Relaxed surfaces of S4Mg2Ga2Se (P3m1)

Miller indices refer to the conventional cell with roughly a = 3.7 Å, c = 15.4 Å. A slab's termination, or an adsorbate's site, needn't be the most stable one. Unless it was free, the lattice is the bulk crystal's, which may come from another functional.

A (0001) slab (2 Ga, 2 Mg, 4 S and 1 Se atoms), relaxed in r2SCAN+rVV10 with the first 3 atoms held:
9
Lattice="3.7343 0 0 -1.8671 3.234 0 0 0 26.4486" pbc="T T F"
Mg 1.867 1.078 11.641
S 0 0 13.141
Mg 0 2.156 14.649
S 1.867 1.078 7.161
Ga 0 2.156 8.134
S 0 2.156 10.316
S 1.867 1.078 15.973
Ga 1.867 1.078 18.152
Se 0 2.156 19.293

A (11-20) slab (12 Ga, 12 Mg, 24 S and 6 Se atoms), relaxed in r2SCAN+rVV10 with the first 18 atoms held:
54
Lattice="6.4679 0 0 0 15.3752 0 0 0 23.6557" pbc="T T F"
S 0 0.002 10.894
Mg 2.156 1.509 10.894
S 4.312 2.83 10.894
Ga 4.312 5.011 10.894
Se 2.156 6.149 10.894
S 4.312 9.396 10.894
Ga 2.156 10.368 10.894
S 2.156 12.549 10.894
Mg 4.312 13.877 10.894
S 3.234 0.002 12.761
Mg 5.39 1.509 12.761
S 1.078 2.83 12.761
Ga 1.078 5.011 12.761
Se 5.39 6.149 12.761
S 1.078 9.396 12.761
Ga 5.39 10.368 12.761
S 5.39 12.549 12.761
Mg 1.078 13.877 12.761
S 4.162 2.653 6.838
Se 1.987 6.014 6.949
S 2.303 12.659 6.879
S 0.001 15.37 7.18
S 4.387 9.391 7.259
Mg 1.989 1.493 7.417
Ga 3.81 4.687 7.427
Mg 4.47 13.881 7.425
Ga 2.645 10.669 7.603
Mg 5.359 1.524 8.903
Ga 1.026 5.124 8.923
Se 5.246 6.047 8.878
Mg 1.112 13.866 8.911
S 3.233 0.001 8.999
S 1.181 9.458 8.986
Ga 5.451 10.279 9.015
S 0.991 2.906 9.088
S 5.488 12.491 9.099
S 4.225 2.906 14.568
Ga 2.217 10.279 14.641
S 2.254 12.491 14.557
S -0.001 0.001 14.656
Ga 4.26 5.124 14.733
S 4.415 9.458 14.67
Mg 4.346 13.866 14.745
Mg 2.125 1.524 14.753
Se 2.012 6.047 14.777
Ga 5.879 10.669 16.053
Mg 5.223 1.493 16.238
Ga 0.576 4.687 16.228
Mg 1.236 13.881 16.231
S 1.153 9.391 16.396
S 3.235 15.37 16.476
Se 5.221 6.014 16.707
S 0.928 2.653 16.818
S 5.537 12.659 16.777

A (01-11) slab (8 Ga, 8 Mg, 16 S and 4 Se atoms), relaxed in r2SCAN+rVV10 with the first 12 atoms held:
36
Lattice="3.7343 0 0 -1.8671 15.7116 0 0 0 26.8696" pbc="T T F"
Se 0 6.905 11.642
S 1.867 0.667 11.853
S 1.867 10.304 12.029
Mg 0 2.364 12.597
Ga 1.867 6.013 12.931
S 1.867 3.879 13.38
S 1.867 13.834 13.489
Ga 1.867 11.7 13.938
Mg 0 15.355 14.271
Se 1.867 7.571 14.807
S 0 1.333 15.017
S 0 10.97 15.194
S 1.867 12.794 6.819
Mg 0 14.166 8.013
Ga 1.867 11.098 8.091
Se 1.867 6.259 8.347
S 0 0.063 8.672
S 0 9.902 8.809
Mg 1.867 1.724 9.549
Ga 0 5.453 9.53
S 0 3.257 10.114
S 0 13.166 10.302
Ga 0 11.057 10.903
Mg 1.867 14.744 11.111
Mg 1.867 2.994 15.771
Ga 0 6.702 16.049
S 0 4.575 16.602
S 0 14.466 16.756
Mg 0 0.286 17.317
Ga 0 12.256 17.254
S 1.867 1.93 18.189
Se 0 7.967 18.243
S 1.867 11.475 18.252
Mg 0 3.532 18.875
Ga 1.867 6.608 18.958
S 1.867 4.834 20.121

A (11-23) slab (14 Ga, 14 Mg, 28 S and 7 Se atoms), relaxed in r2SCAN+rVV10 with the first 29 atoms held:
63
Lattice="6.4679 0 0 3.234 16.3637 0 0 0 28.9977" pbc="T T F"
S 5.39 9.874 11.748
S 4.312 15.827 11.93
Mg 7.546 11.121 12.203
S 4.312 6.271 12.423
Ga 1.078 1.513 12.676
S 3.234 12.53 12.716
Ga 2.156 7.186 12.756
Se 5.39 2.582 13.066
Mg 5.39 13.947 13.232
S 2.156 9.235 13.503
S 7.546 15.188 13.684
Mg 4.312 10.482 13.957
S 7.546 5.632 14.177
Ga 4.312 0.874 14.431
Ga 5.39 6.546 14.51
S 6.468 11.891 14.47
Se 2.156 1.943 14.82
Mg 8.624 13.308 14.986
S 5.39 8.596 15.257
S 4.312 14.549 15.439
Mg 7.546 9.843 15.711
S 4.312 4.993 15.932
Ga 1.078 0.234 16.185
S 3.234 11.252 16.225
Ga 2.156 5.907 16.265
Se 5.39 1.304 16.575
Mg 5.39 12.669 16.741
S 2.156 7.957 17.011
S 7.546 13.91 17.193
S 7.658 8.073 7.304
S 5.579 11.304 8.013
Ga 5.933 9.187 8.065
Mg 7.749 12.278 8.933
S 4.469 7.586 8.966
Ga 2.267 8.341 9.243
S 3.279 13.782 9.199
S 4.268 0.099 9.91
Mg 5.323 15.114 9.891
S 2.279 10.405 10.052
Mg 4.367 11.781 10.316
S 7.597 6.86 10.726
S 6.503 13.166 10.917
Ga 5.461 7.785 11.079
Ga 3.93 1.796 11.203
Se 2.054 3.131 11.199
Mg 8.646 14.613 11.366
S 1.091 4.408 17.563
Mg 4.289 9.17 17.571
Ga 5.778 5.679 17.655
Ga 7.473 15.979 17.939
S 6.428 10.605 18.013
Se 2.067 0.649 18.373
Mg 8.566 11.992 18.627
S 4.196 13.355 18.918
S 5.436 7.299 19.031
Mg 7.608 8.668 19.047
S 3.187 9.968 19.737
Ga 4.195 15.363 19.863
Mg 5.174 11.458 20.015
Se 8.412 16.224 20.202
S 7.355 12.34 20.953
Ga 6.976 14.448 21.094
Se 5.156 15.516 22.023
